Relaxed structures: amorphous Hf73Si11Ti11Ta5 oxide

A learned potential made each cell by melting and quenching, and DFT then relaxed it at 0 K.

A cell of the glass, with its volume free (Hf24O67Si3Ta2Ti4), relaxed in r2SCAN+rVV10:
100
Lattice="10.8587 0 0 0 10.8587 0 0 0 10.8587" pbc="T T T"
O 1.046 1.431 0.067
Hf 3.795 4.183 0.269
Hf 8.855 3.229 0.399
Hf 7.794 6.759 0.363
Hf 0.647 5.379 0.539
O 9.173 1.104 0.61
Si 5.693 2.089 0.653
O 1.104 7.394 0.679
O 7.741 4.775 0.901
O 6.369 7.906 1.109
O 10.661 3.63 1.269
Ti 10.689 8.798 1.407
O 5.449 3.519 1.522
Ta 5.596 9.605 1.496
O 3.612 5.709 1.577
O 9.27 7.63 1.633
O 3.886 8.813 1.6
O 6.187 0.896 1.664
Ta 1.06 2.115 1.828
O 2.383 3.466 1.766
Hf 2.582 7.517 2.244
Hf 8.313 0.637 2.396
O 8.14 2.728 2.394
O 9.999 10.228 2.444
O 7.368 9.694 2.543
O 1.193 5.74 2.599
O 2.041 0.697 2.661
O 1.104 8.844 2.798
Hf 6.844 4.347 2.887
O 7.471 6.211 2.853
Ti 7.97 7.878 3.195
O 10.687 1.843 3.26
Hf 3.249 4.554 3.411
O 4.827 10.319 3.531
O 3.746 2.696 3.775
O 5.138 5.088 3.969
O 3.233 6.859 4.044
Hf 0.482 10.673 4.034
O 9.855 4.662 4.121
O 6.18 8.009 4.118
O 8.725 0.829 4.343
Hf 3.385 0.855 4.325
Ti 0.459 5.58 4.27
O 9.099 7.72 4.496
O 7.34 3.751 4.688
Si 5.576 9.446 4.696
Hf 9.029 2.849 4.811
O 1.76 4.381 4.826
O 2.213 9.891 4.874
Hf 5 6.665 5.248
O 1.541 1.433 5.274
O 0.776 7.113 5.281
O 6.707 10.268 5.399
O 10.254 9.967 5.582
O 4.498 8.696 5.659
O 4.498 1.192 5.911
Hf 2.451 8.343 6.131
Hf 8.408 10.747 6.227
Hf 10.053 7.926 6.329
O 10.263 3.367 6.44
O 8.206 1.889 6.495
Hf 1.408 3.031 6.478
O 6.318 6.206 6.743
O 3.474 6.488 6.658
O 3.435 3.511 6.906
O 8.367 8.838 6.973
Si 4.407 2.201 7.147
O 9.268 6.373 7.448
O 0.779 8.402 7.478
O 0.985 4.952 7.601
O 5.795 2.865 7.652
O 3.113 9.316 7.75
O 6.367 0.34 8.086
Hf 6.149 4.826 8.137
O 7.936 4.011 8.168
Hf 9.884 4.598 8.16
O 8.933 0.243 8.326
O 3.845 1.219 8.328
Hf 2.746 5.514 8.299
Hf 7.44 7.643 8.253
Hf 7.572 1.889 8.393
O 1.531 2.459 8.401
O 5.695 8.428 8.412
O 0.984 0.06 8.643
Hf 4.813 10.127 8.747
O 4.44 4.785 9.304
O 2.447 7.125 9.271
Hf 1.688 8.976 9.255
Ti 2.303 1.148 9.405
O 9.549 2.587 9.394
O 6.872 6.04 9.516
Hf 10.218 0.568 9.753
O 8.437 8.053 9.878
O 3.017 10.3 10.039
O 2.017 4.617 10.231
O 9.929 5.234 10.174
O 6.906 2.401 10.433
O 0.02 9.605 10.609
O 5.585 10.194 10.632
O 4.192 2.138 10.83

A cell of the glass, with its volume free (Hf24O67Si4Ta2Ti3), relaxed in r2SCAN+rVV10:
100
Lattice="10.8219 0 0 0 10.8219 0 0 0 10.8219" pbc="T T T"
Hf 9.829 1.408 0.125
Hf 6.688 8.606 0.328
O 6.899 3.426 0.379
O 2.859 8.634 0.643
Hf 8.178 5.003 0.651
O 9.673 6.295 0.65
O 8.685 8.931 0.682
Hf 1.37 10.107 0.678
O 1.483 6.125 0.8
O 5.341 10.027 0.767
O 3.687 4.014 0.962
O 9.71 3.456 1.102
O 8.347 1.2 1.425
O 5.165 1.891 1.449
Ti 9.96 7.851 1.464
O 0.343 0.756 1.638
O 2.807 0.392 1.919
O 1.368 3.57 1.902
O 6.511 7.847 2.13
Hf 7.09 2.366 2.213
O 0.706 8.71 2.203
Ta 4.712 0.188 2.302
Hf 2.223 7.294 2.299
O 4.169 6.602 2.416
Si 10.65 3.609 2.463
O 7.505 4.581 2.6
Hf 3.196 4.387 2.915
Ti 1.404 1.41 3.128
O 9.143 7.491 3.067
Si 5.255 7.63 3.096
O 6.421 0.616 3.236
O 4.551 9.162 3.24
O 10.109 4.82 3.332
O 10.688 2.341 3.495
O 1.951 5.717 3.497
O 2.585 2.737 3.952
O 4.055 0.728 4.203
O 7.874 2.564 4.182
O 4.67 4.177 4.323
O 1.388 0.174 4.443
Hf 8.448 4.51 4.379
O 5.708 7.025 4.519
O 2.577 8.091 4.51
O 8.283 9.731 4.586
Ta 9.107 8.058 4.847
Hf 7.424 0.728 5.046
Hf 3.46 9.842 5.057
O 9.269 6.177 5.415
O 0 8.496 5.499
Hf 3.836 2.47 5.61
Hf 5.288 5.489 5.743
O 9.305 0.985 5.832
O 5.803 1.666 5.986
O 7.181 4.95 5.969
O 5.092 9.411 6.072
Hf 0.232 10.528 6.054
Hf 1.901 7.558 6.404
O 7.933 7.92 6.437
O 3.623 6.4 6.613
O 2.051 9.65 6.584
O 2.177 3.025 6.861
O 4.548 3.956 6.862
O 3.605 0.979 7.128
O 9.571 4.327 7.197
O 7.217 10.797 7.151
O 1.171 5.955 7.321
Hf 8.462 6.083 7.356
Hf 6.453 8.826 7.443
O 0.387 1.074 7.556
O 9.797 9.851 7.606
Ti 5.384 0.765 7.666
Hf 2.836 4.732 7.703
Hf 9.053 0.916 7.879
O 6.361 6.619 7.938
O 9.822 7.198 8.524
O 2.162 8.028 8.546
Hf 2.029 1.542 8.591
O 5.063 9.918 8.585
Si 9.683 4.058 8.774
O 5.633 1.825 9.036
O 9.401 2.515 9.151
O 7.47 8.696 9.208
O 3.181 3.113 9.326
O 8.402 4.923 9.317
O 0.176 4.651 9.528
O 5.201 4.863 9.477
O 2.567 5.551 9.503
Si 5.857 6.297 9.496
Hf 0.829 6.679 9.502
Hf 9.485 9.138 9.469
Hf 3.534 9.004 9.608
O 8.524 0.233 9.671
O 2.607 10.78 9.803
O 5.023 7.632 9.934
O 0.005 10.656 10.119
O 0.992 2.272 10.214
Hf 5.04 3.129 10.46
O 0.252 8.334 10.578
O 6.94 6.454 10.725
Hf 1.868 4.062 10.758

A cell of the glass, with its volume free (Hf24O67Si3Ta2Ti4), relaxed in r2SCAN+rVV10:
100
Lattice="10.6645 0 0 0 10.6645 0 0 0 10.6645" pbc="T T T"
O 0.021 9.147 0.196
O 4.292 0.921 0.522
O 6.781 0.177 0.619
Hf 5.201 4.374 0.63
Hf 8.796 10.148 0.725
Hf 10.336 2.701 0.936
Hf 8.424 5.271 0.903
Hf 0.361 7.097 0.946
O 3.212 9.053 0.857
O 3.495 3.3 0.953
O 5.389 7.505 0.959
Hf 5.189 9.585 1.211
Hf 1.53 10.185 1.248
O 10.447 4.958 1.26
O 10.283 0.755 1.56
O 8.451 3.393 1.767
O 4.167 5.6 1.924
O 5.825 2.805 1.984
O 6.673 5.301 2.014
O 8.418 9.173 2.332
Hf 4.059 1.848 2.388
O 9.095 6.617 2.357
O 2.088 1.048 2.496
O 0.957 8.621 2.463
O 0.311 3.204 2.793
O 1.449 6.096 2.817
Ta 5.595 6.79 2.794
O 4.494 10.6 2.816
O 5.767 8.657 3.105
Hf 7.197 3.381 3.422
Hf 10.359 5.189 3.394
Hf 3.006 5.175 3.45
O 3.03 3.187 3.666
Hf 8.669 8.072 3.958
Hf 1.198 2.048 4.115
O 4.302 6.555 4.183
O 7.001 6.717 4.235
O 5.521 4.19 4.343
O 8.637 4.573 4.34
O 10.361 7.076 4.45
Hf 1.106 8.739 4.462
O 4.857 1.557 4.559
O 3.17 8.64 4.695
O 9.877 9.641 4.689
Hf 5.116 10.012 4.654
O 7.769 2.201 4.903
O 7.069 10.295 4.908
O 1.664 0.079 4.971
O 10.178 1.665 5.123
O 0.562 4.048 5.104
Ta 4.412 3.157 5.449
O 3.079 4.93 5.624
Hf 8.768 0.284 5.774
O 2.518 2.215 5.927
Hf 9.239 3.39 5.909
O 8.083 8.1 6.013
O 5.377 8.317 5.993
Ti 6.647 6.969 6.085
Hf 3.582 7.193 6.155
O 1.495 7.747 6.221
Si 2.448 0.574 6.319
O 3.908 10.527 6.419
O 5.196 5.91 6.811
O 5.263 3.163 7.047
Hf 1.658 4.24 7.01
O 7.757 4.295 7.233
O 9.054 1.856 7.326
O 10.362 4.304 7.458
O 9.631 9.947 7.514
O 1.484 0.477 7.587
O 9.956 7.003 7.718
Si 0.877 7.331 7.671
O 6.724 9.793 7.759
O 1.858 6.037 7.876
O 7.331 6.654 7.989
O 3.779 8.047 8.039
Ti 4.96 9.677 8.04
Hf 8.296 8.54 8.127
O 2.705 3.27 8.293
Hf 5.922 4.671 8.263
Hf 8.983 5.331 8.544
O 1.144 8.593 8.633
O 4.585 0.755 8.672
Si 8.877 2.018 8.925
Ti 0.488 10.277 8.88
O 7.317 1.788 9.162
O 9.715 0.859 9.72
O 5.155 3.06 9.719
O 9.311 3.422 9.693
O 4.645 5.65 9.689
O 5.104 9.151 9.793
Ti 5.8 1.255 9.945
Hf 2.937 2.179 9.918
O 7.151 4.867 9.993
O 8.225 8.863 10.008
O 1.796 0.338 10.057
Hf 3.788 7.474 10.068
O 9.492 6.406 10.221
O 1.227 2.835 10.525
O 1.986 6.817 10.657

A cell of the glass, with its volume free (Hf25O68Si5Ti4), relaxed in r2SCAN+rVV10:
102
Lattice="10.7667 0 0 0 10.7667 0 0 0 10.7667" pbc="T T T"
O 9.681 2.96 0.031
Hf 0.831 9.475 0.027
O 2.477 10.633 0.2
Hf 8.614 1.189 0.462
Si 5.298 2.692 0.504
O 6.928 2.449 0.636
O 3.33 5.618 0.594
O 10.674 7.565 0.605
Hf 4.501 10.126 0.58
Hf 7.82 8.928 0.818
Hf 5.231 6.762 0.967
O 4.589 1.398 1.211
O 0.997 4.422 1.163
O 10.587 1.238 1.606
O 5.144 3.852 1.629
O 8.774 4.655 1.696
Si 2.195 5.323 1.732
O 5.973 8.665 1.709
O 7.958 10.696 1.905
Hf 10.316 3.309 2.009
O 6.761 5.852 2.006
O 1.185 9.338 2.029
O 8.594 7.63 2.204
O 1.716 6.714 2.423
Hf 6.973 3.675 2.463
Si 8.34 6.019 2.623
O 8.544 2.309 2.665
O 4.116 10.196 2.653
O 4.328 7.051 2.75
Hf 10.716 7.855 2.854
Hf 0.786 0.2 3.115
O 2.814 4.626 3.086
Hf 4.12 1.313 3.231
O 2.159 1.883 3.201
O 9.88 6.061 3.367
O 9.914 9.666 3.482
O 5.952 2.208 3.567
Hf 5.543 8.757 3.732
Hf 8.43 0.472 3.828
O 0.189 3.829 3.924
O 7.806 5.008 4.011
Hf 2.967 6.649 4.198
O 6.836 10.187 4.31
Ti 1.939 3.431 4.379
O 10.35 1.126 4.491
O 6.617 7.381 4.569
O 1.069 7.542 4.672
O 3.868 8.366 4.869
O 1.783 10.447 4.864
O 3.833 2.934 5.021
O 4.488 0.424 5.148
Hf 9.761 5.141 5.253
O 4.642 5.745 5.304
O 7.802 1.799 5.437
O 2.43 4.921 5.509
Hf 5.811 1.914 5.617
Hf 6.719 5.804 5.708
O 9.23 6.97 5.766
Si 4.08 4.327 5.973
O 1.225 2.688 6.064
Hf 0.596 0.717 6.205
O 5.74 3.866 6.24
Hf 3.287 9.791 6.154
O 8.395 4.278 6.39
Hf 0.182 7.709 6.548
O 10.484 9.649 6.674
O 0.324 5.56 6.755
O 9.668 1.101 7.184
O 2.208 8.315 7.161
O 2.385 0.471 7.349
Hf 8.249 2.45 7.404
O 6.348 1.431 7.522
O 3.493 4.073 7.508
O 6.812 6.481 7.534
Hf 1.341 4.02 7.613
O 4.653 9.281 7.65
O 7.694 9.446 8.064
O 10.224 3.39 8.268
O 3.931 6.468 8.385
Hf 9.456 10.196 8.43
O 10.327 7.893 8.609
Hf 6.095 10.488 8.553
Ti 3.441 8.066 8.688
O 7.836 3.837 9.044
O 2.053 2.639 9.129
O 0.654 0.009 9.217
Ti 2.426 0.893 9.21
O 8.352 1.106 9.22
O 1.564 5.347 9.214
Hf 7.305 5.888 9.254
O 4.265 0.329 9.436
Si 9.407 3.935 9.547
Hf 3.695 4.748 9.481
O 9.485 5.547 9.772
Ti 0.332 6.736 9.792
O 1.857 8.033 9.817
O 4.652 3.028 9.872
O 5.555 5.459 10.087
O 4.366 8.279 10.448
O 7.179 7.419 10.486
O 6.473 10.298 10.54
O 9.412 9.924 10.617

A cell of the glass, with its volume free (Hf24O67Si3Ta2Ti4), relaxed in r2SCAN+rVV10:
100
Lattice="10.5001 0 0 0 10.5001 0 0 0 10.5001" pbc="T T T"
Hf 0.021 8.094 0
O 7.477 0.614 0.089
O 3.233 2.699 0.129
Hf 7.329 6.855 0.061
O 3.843 8.323 0.078
O 5.394 5.997 0.225
O 9.522 2.6 0.299
Ti 7.806 3.378 0.256
Hf 9.481 0.554 0.73
Hf 2.606 10 0.93
Hf 4.419 3.923 1.008
O 7.84 4.954 0.984
O 0.989 6.419 1.036
Hf 1.169 2.714 1.329
O 4.63 10.488 1.289
O 8.989 7.396 1.391
O 0.442 9.642 1.468
Hf 4.463 7.333 1.725
Hf 6.363 0.55 1.799
O 6.43 7.655 1.764
O 7.61 2.372 1.889
O 2.377 1.127 2.106
O 3.913 5.46 2.231
O 8.484 10.069 2.242
O 2.829 8.541 2.368
O 5.168 2.446 2.466
O 10.426 1.559 2.619
O 2.602 3.562 2.607
O 0.028 4.136 2.63
Hf 10.213 6.136 2.688
Hf 7.804 8.224 3.174
O 6.225 9.694 3.284
O 10.481 8.117 3.543
Hf 3.509 1.821 3.61
Hf 6.935 3.107 3.595
O 1.515 6.267 3.647
Hf 10.047 10.22 3.695
O 8.548 6.363 3.84
O 3.97 7.003 3.949
Ti 1.92 8.144 3.918
O 6.088 4.833 3.962
Ta 3.066 5.107 4.031
O 1.476 9.972 4.312
Hf 0.041 2.957 4.4
O 8.585 3.675 4.628
O 4.153 0.208 4.661
O 6.745 1.557 4.734
O 8.376 9.433 4.705
O 3.926 3.505 4.83
O 6.472 7.593 4.826
O 9.608 1.204 5.002
O 1.475 4.226 4.985
O 1.959 1.805 5.065
Hf 7.23 5.714 5.259
Hf 6.427 10.032 5.291
O 2.67 8.37 5.649
Hf 4.591 7.364 5.887
O 3.124 5.761 5.956
Ta 2.62 10.452 5.952
Hf 8.417 2.05 6.401
Hf 2.599 3.324 6.565
O 10.215 3.058 6.697
O 5.727 5.933 6.705
O 5.304 9.063 6.739
O 7.281 0.462 6.85
O 3.688 1.456 6.932
O 7.3 3.806 6.855
O 0.937 0.183 6.962
O 8.59 5.989 6.969
O 0.243 7.378 6.971
Ti 1.83 6.51 7.351
O 8.389 8.688 7.409
Si 9.256 7.393 7.639
O 1.488 4.813 7.658
O 2.958 9.625 7.672
O 4.185 3.822 7.931
Si 7.905 4.826 7.941
O 3.793 7.153 7.992
O 9.005 1.432 8.345
O 1.895 2.277 8.278
Ti 1.632 0.207 8.638
Hf 4.818 5.559 8.672
Hf 7.652 10.17 8.683
O 5.638 0.436 8.808
Hf 10.491 2.843 8.761
Hf 4.282 1.978 8.921
O 6.87 5.606 8.9
Hf 4.572 9.179 8.862
O 8.829 4.107 9.018
O 1.3 6.77 9.202
O 9.162 7.025 9.264
O 6.512 8.45 9.46
O 3.319 0.327 9.644
O 1.466 9.241 9.747
O 9.333 9.595 9.823
O 3.222 5.27 10.147
O 0.822 1.232 10.246
O 5.854 3.196 10.167
O 0.886 4.151 10.28
Si 1.645 5.581 10.252

A cell of the glass, with its volume free (Hf24O67Si4Ta2Ti3), relaxed in r2SCAN+rVV10:
100
Lattice="10.8103 0 0 0 10.8103 0 0 0 10.8103" pbc="T T T"
O 0.618 9.348 0.044
O 3.585 8.327 0.177
O 6.686 7.217 0.281
O 10.162 4.177 0.399
Si 4.622 9.501 0.396
Hf 9.841 10.387 0.396
O 9.3 1.638 0.481
O 1.153 1.098 0.589
O 6.423 1.105 0.748
O 1.787 3.406 0.709
Ta 6.788 5.362 0.665
O 2.384 5.851 0.704
Hf 1.737 7.856 0.724
O 7.657 3.573 0.877
Hf 3.659 4.284 0.984
O 3.895 0.005 1.131
Hf 0.07 2.665 1.645
O 5.735 9.284 1.618
O 9.247 8.907 1.727
Ti 7.726 2.008 1.846
Hf 7.429 8.159 1.85
O 5.471 4.686 1.922
O 0.394 7.168 2.229
Hf 2.145 0.309 2.281
O 7.697 6.118 2.255
O 1.874 9.165 2.466
O 10.695 0.081 2.618
Hf 5.472 0.358 2.626
O 7.813 0.319 2.778
O 6.104 2.268 3.021
O 9.278 2.474 2.964
O 3.48 3.845 3.02
O 0.61 4.325 2.957
O 1.409 1.98 3.25
Hf 10.741 8.95 3.195
Ti 0.5 5.983 3.608
O 3.658 0.363 3.677
O 7.369 7.989 3.868
Hf 5.355 3.856 4.042
O 5.829 10.05 4.203
Hf 9.256 0.906 4.29
Ti 7.307 6.102 4.286
Hf 1.937 3.546 4.4
O 7.623 4.256 4.372
O 5.572 5.801 4.414
O 9.758 5.959 4.406
O 9.383 9.579 4.621
O 1.888 5.709 4.84
O 3.607 8.111 5.02
O 0.704 8.255 4.978
Hf 7.362 9.391 5.365
O 3.664 3.382 5.506
Hf 4.263 9.925 5.486
O 7.678 0.553 5.558
O 10.809 0.532 5.7
Hf 9.208 4.422 5.692
O 9.097 2.407 5.758
O 5.971 2.775 5.915
O 0.441 3.572 5.857
O 7.985 6.238 6.064
Hf 2.291 7.297 6.115
O 4.174 0.873 6.443
Si 4.492 2.411 6.54
Hf 10.512 9.446 6.5
O 5.83 9.253 6.621
O 2.545 9.655 6.834
Hf 7.512 1.981 7.146
O 8.587 9.347 7.099
Hf 10.799 2.005 7.212
O 0.647 7.806 7.467
O 1.974 1.657 7.563
O 8.537 4.046 7.572
O 5.858 5.016 7.555
O 3.282 6.228 7.571
Si 2.126 0.011 7.896
O 6.472 0.529 8.086
O 4.42 2.903 8.096
Hf 7.558 6.071 8.066
O 0.482 10.581 8.081
O 9.142 1.599 8.304
O 0.109 5.315 8.303
Ta 4.298 4.939 8.495
O 6.414 7.56 8.515
Si 10.676 6.895 8.57
O 9.14 7.262 8.595
Hf 7.057 9.395 8.596
O 6.958 2.645 9.242
O 0.31 2.863 9.219
O 2.981 0.247 9.268
O 2.649 4.145 9.317
Hf 5.535 1.363 9.782
Hf 2.197 2.09 9.831
Hf 8.864 3.209 9.784
O 7.902 5.119 9.861
O 5.441 10.01 9.908
O 0.625 6.937 10.035
O 8.362 9.804 10.084
Hf 0.937 4.875 10.165
O 5.009 5.161 10.287
O 4.06 2.48 10.758
